Relaxed crystal structures

PrAgS2 (P-421m), relaxed in r2SCAN:
{"group": "P-42_1m", "cell": {"a": 6.72, "c": 4.322}, "sites": [["Ag", "2a", 0, 0, 0], ["Pr", "2c", 0, 0.5, 0.2548], ["S", "4e", 0.2001, 0.7001, 0.7559]]}

KPrS2 (R-3m), relaxed in r2SCAN:
{"group": "R-3m", "cell": {"a": 4.223, "c": 22.029}, "sites": [["K", "3a", 0, 0, 0], ["Pr", "3b", 0, 0, 0.5], ["S", "6c", 0, 0, 0.2369]]}

CaPr2S4 (I-42d), relaxed in r2SCAN:
{"group": "I-42d", "cell": {"a": 8.602, "c": 8.675}, "sites": [["Ca", "4a", 0, 0, 0], ["Pr", "8d", 0.3708, 0.25, 0.125], ["S", "16e", 0.073, 0.3198, 0.9458]]}

Cs3PrS3 (C2/m), relaxed in r2SCAN:
{"group": "C2/m", "cell": {"a": 9.645, "b": 14.755, "c": 8.592, "beta": 100.08}, "sites": [["Cs", "4g", 0, 0.2477, 0], ["Cs", "4h", 0, 0.1829, 0.5], ["Cs", "4i", 0.6272, 0, 0.3668], ["Pr", "4i", 0.1836, 0, 0.1392], ["S", "4i", 0.0904, 0, 0.813], ["S", "8j", 0.3143, 0.1469, 0.2722]]}

PrYS3 (R32), relaxed in r2SCAN:
{"group": "R32", "cell": {"a": 7.081, "c": 18.749}, "sites": [["Pr", "6c", 0, 0, 0.1036], ["Y", "6c", 0, 0, 0.3983], ["S", "9d", 0.3094, 0, 0], ["S", "9e", 0.713, 0, 0.5]]}

PrBS3 (P-1), relaxed in r2SCAN:
{"group": "P-1", "cell": {"a": 6.652, "b": 5.995, "c": 8.207, "alpha": 91.25, "beta": 110.77, "gamma": 125.98}, "sites": [["Pr", "2i", 0.6623, 0.8641, 0.7378], ["B", "2i", -0.0447, 0.5508, 0.755], ["S", "2i", 0.113, 0.4066, 0.7194], ["S", "2i", 0.574, 0.3092, 0.6645], ["S", "2i", 0.1542, 0.9237, 0.8802]]}

PrBS3 (C2/c), relaxed in r2SCAN:
{"group": "C2/c", "cell": {"a": 5.863, "b": 11.017, "c": 7.607, "beta": 108.69}, "sites": [["Pr", "4e", 0, 0.113, 0.25], ["B", "4e", 0, 0.7993, 0.25], ["S", "4e", 0, 0.6377, 0.25], ["S", "8f", 0.1963, 0.8831, 0.1517]]}

Na3PrS3 (R-3c), relaxed in r2SCAN:
{"group": "R-3c", "cell": {"a": 12.471, "c": 7.216}, "sites": [["Pr", "6b", 0, 0, 0], ["S", "18e", 0.1807, 0, 0.25], ["Na", "18e", 0.4355, 0, 0.25]]}

K3PrS3 (R-3c), relaxed in r2SCAN:
{"group": "R-3c", "cell": {"a": 13.529, "c": 7.529}, "sites": [["Pr", "6b", 0, 0, 0], ["S", "18e", 0.1649, 0, 0.25], ["K", "18e", 0.4294, 0, 0.25]]}

K3PrS3 (R3c), relaxed in r2SCAN:
{"group": "R3c", "cell": {"a": 13.377, "c": 7.587}, "sites": [["K", "18b", 0.0333, 0.4422, 0], ["Pr", "6a", 0, 0, 0.202], ["S", "18b", 0.1795, 0.0321, 0.9642]]}
